Relaxed surfaces of Rh7Si6Te8 (P21/c)

Miller indices refer to the conventional cell with roughly a = 20.5 Å, b = 6.3 Å, c = 6.3 Å, beta = 93.7°. A slab's termination, or an adsorbate's site, needn't be the most stable one. Unless it was free, the lattice is the bulk crystal's, which may come from another functional.

A (100) slab (14 Rh, 12 Si and 16 Te atoms), relaxed in r2SCAN with the first 34 atoms held:
42
Lattice="6.3159 0 0 0 6.328 0 0 0 33.2532" pbc="T T F"
Te 3.757 1.799 5.808
Te 5.717 4.963 5.808
Rh 0.068 1.008 6.764
Rh 3.09 4.172 6.764
Si 2.235 0.118 7.123
Si 0.923 3.282 7.123
Si 5.356 0.387 8.702
Si 4.118 3.551 8.702
Rh 6.241 2.585 9.146
Rh 3.233 5.749 9.146
Te 2.436 1.885 9.922
Te 0.722 5.049 9.922
Te 5.594 1.886 11.692
Te 3.88 5.05 11.692
Rh 3.085 2.587 12.463
Rh 0.073 5.751 12.463
Si 2.199 0.4 12.894
Si 0.958 3.564 12.894
Si 5.357 0.122 14.48
Si 4.116 3.286 14.48
Rh 3.231 1.098 14.912
Rh 6.243 4.263 14.912
Te 0.722 1.8 15.683
Te 2.436 4.964 15.683
Te 3.88 1.801 17.453
Te 5.594 4.965 17.453
Rh 0.075 1.101 18.229
Rh 3.083 4.265 18.229
Si 2.203 0.126 18.655
Si 0.955 3.29 18.655
Si 5.366 0.382 20.232
Si 4.108 3.546 20.232
Rh 6.239 2.59 20.677
Rh 3.235 5.754 20.677
Te 2.442 1.874 21.399
Te 0.715 5.038 21.399
Te 5.528 1.81 23.226
Te 3.946 4.974 23.226
Rh 3.099 2.587 23.824
Rh 0.059 5.751 23.824
Te 2.304 0.326 24.827
Te 0.854 3.49 24.827

A (100) slab with O added as an adsorbate (1 O, 14 Rh, 12 Si and 16 Te atoms), relaxed in r2SCAN with the first 32 atoms held:
43
Lattice="6.3159 0 0 0 6.328 0 0 0 33.2532" pbc="T T F"
Te 2.311 0.319 5.895
Te 0.847 3.483 5.895
Rh 3.101 2.587 6.89
Rh 0.057 5.751 6.89
Te 5.528 1.808 7.508
Te 3.946 4.972 7.508
Te 2.43 1.868 9.298
Te 0.727 5.032 9.298
Rh 6.239 2.59 10.076
Rh 3.235 5.754 10.076
Si 5.366 0.382 10.521
Si 4.108 3.546 10.521
Si 2.203 0.126 12.098
Si 0.955 3.29 12.098
Rh 0.075 1.101 12.524
Rh 3.083 4.265 12.524
Te 3.88 1.801 13.301
Te 5.594 4.965 13.301
Te 0.722 1.8 15.07
Te 2.436 4.964 15.07
Rh 3.231 1.098 15.841
Rh 6.243 4.263 15.841
Si 5.357 0.122 16.273
Si 4.116 3.286 16.273
Si 2.199 0.4 17.859
Si 0.958 3.564 17.859
Rh 3.085 2.587 18.291
Rh 0.073 5.751 18.291
Te 5.594 1.886 19.062
Te 3.88 5.05 19.062
Te 2.436 1.885 20.831
Te 0.722 5.049 20.831
Rh 6.245 2.596 21.63
Rh 3.221 5.74 21.589
Si 5.347 0.371 22.006
Si 4.137 3.559 22.056
Si 2.156 0.061 23.599
Si 0.992 3.157 23.67
Rh 6.313 0.91 23.964
Rh 3.107 4.175 23.985
Te 3.632 1.772 24.952
O 0.317 3.718 25.066
Te 5.334 5.25 25.275

A (100) slab with O added as an adsorbate (1 O, 14 Rh, 12 Si and 16 Te atoms), relaxed in r2SCAN with the first 32 atoms held:
43
Lattice="6.3159 0 0 0 6.328 0 0 0 33.2532" pbc="T T F"
Te 2.311 0.319 5.895
Te 0.847 3.483 5.895
Rh 3.101 2.587 6.89
Rh 0.057 5.751 6.89
Te 5.528 1.808 7.508
Te 3.946 4.972 7.508
Te 2.43 1.868 9.298
Te 0.727 5.032 9.298
Rh 6.239 2.59 10.076
Rh 3.235 5.754 10.076
Si 5.366 0.382 10.521
Si 4.108 3.546 10.521
Si 2.203 0.126 12.098
Si 0.955 3.29 12.098
Rh 0.075 1.101 12.524
Rh 3.083 4.265 12.524
Te 3.88 1.801 13.301
Te 5.594 4.965 13.301
Te 0.722 1.8 15.07
Te 2.436 4.964 15.07
Rh 3.231 1.098 15.841
Rh 6.243 4.263 15.841
Si 5.357 0.122 16.273
Si 4.116 3.286 16.273
Si 2.199 0.4 17.859
Si 0.958 3.564 17.859
Rh 3.085 2.587 18.291
Rh 0.073 5.751 18.291
Te 5.594 1.886 19.062
Te 3.88 5.05 19.062
Te 2.436 1.885 20.831
Te 0.722 5.049 20.831
Rh 6.235 2.593 21.626
Rh 3.225 5.742 21.553
Si 5.318 0.378 21.942
Si 4.134 3.578 22.032
Si 2.168 0.082 23.585
Rh 6.22 0.847 23.939
Si 0.301 3.16 23.861
Rh 3.086 4.223 23.956
Te 3.804 1.72 24.855
O 1.475 3.372 24.925
Te 5.277 4.999 24.988

A (100) slab with CO added as an adsorbate (1 C, 1 O, 14 Rh, 12 Si and 16 Te atoms), relaxed in r2SCAN with the first 32 atoms held:
44
Lattice="6.3159 0 0 0 6.328 0 0 0 33.2532" pbc="T T F"
Te 2.311 0.319 5.895
Te 0.847 3.483 5.895
Rh 3.101 2.587 6.89
Rh 0.057 5.751 6.89
Te 5.528 1.808 7.508
Te 3.946 4.972 7.508
Te 2.43 1.868 9.298
Te 0.727 5.032 9.298
Rh 6.239 2.59 10.076
Rh 3.235 5.754 10.076
Si 5.366 0.382 10.521
Si 4.108 3.546 10.521
Si 2.203 0.126 12.098
Si 0.955 3.29 12.098
Rh 0.075 1.101 12.524
Rh 3.083 4.265 12.524
Te 3.88 1.801 13.301
Te 5.594 4.965 13.301
Te 0.722 1.8 15.07
Te 2.436 4.964 15.07
Rh 3.231 1.098 15.841
Rh 6.243 4.263 15.841
Si 5.357 0.122 16.273
Si 4.116 3.286 16.273
Si 2.199 0.4 17.859
Si 0.958 3.564 17.859
Rh 3.085 2.587 18.291
Rh 0.073 5.751 18.291
Te 5.594 1.886 19.062
Te 3.88 5.05 19.062
Te 2.436 1.885 20.831
Te 0.722 5.049 20.831
Rh 6.242 2.594 21.593
Rh 3.217 5.735 21.595
Si 5.336 0.392 22.023
Si 4.117 3.543 22.067
Si 2.216 0.201 23.601
Si 0.847 3.347 23.634
Rh 0.03 1.062 23.958
Rh 3.028 4.318 24.108
Te 3.852 1.828 24.822
Te 5.607 5.036 24.876
C 2.519 4.663 25.909
O 2.317 4.827 27.02

A (100) slab with CO added as an adsorbate (1 C, 1 O, 14 Rh, 12 Si and 16 Te atoms), relaxed in r2SCAN with the first 34 atoms held:
44
Lattice="6.3159 0 0 0 6.328 0 0 0 33.2532" pbc="T T F"
Te 3.757 1.799 5.808
Te 5.717 4.963 5.808
Rh 0.068 1.008 6.764
Rh 3.09 4.172 6.764
Si 2.235 0.118 7.123
Si 0.923 3.282 7.123
Si 5.356 0.387 8.702
Si 4.118 3.551 8.702
Rh 6.241 2.585 9.146
Rh 3.233 5.749 9.146
Te 2.436 1.885 9.922
Te 0.722 5.049 9.922
Te 5.594 1.886 11.692
Te 3.88 5.05 11.692
Rh 3.085 2.587 12.463
Rh 0.073 5.751 12.463
Si 2.199 0.4 12.894
Si 0.958 3.564 12.894
Si 5.357 0.122 14.48
Si 4.116 3.286 14.48
Rh 3.231 1.098 14.912
Rh 6.243 4.263 14.912
Te 0.722 1.8 15.683
Te 2.436 4.964 15.683
Te 3.88 1.801 17.453
Te 5.594 4.965 17.453
Rh 0.075 1.101 18.229
Rh 3.083 4.265 18.229
Si 2.203 0.126 18.655
Si 0.955 3.29 18.655
Si 5.366 0.382 20.232
Si 4.108 3.546 20.232
Rh 6.239 2.59 20.677
Rh 3.235 5.754 20.677
Te 2.44 1.868 21.369
Te 0.706 5.048 21.463
Te 5.528 1.829 23.223
Te 3.886 4.916 23.192
Rh 3.106 2.54 23.813
Rh 6.311 5.701 24.022
Te 2.407 0.306 24.883
Te 0.94 3.358 24.964
C 5.738 6.028 25.768
O 5.451 6.204 26.86
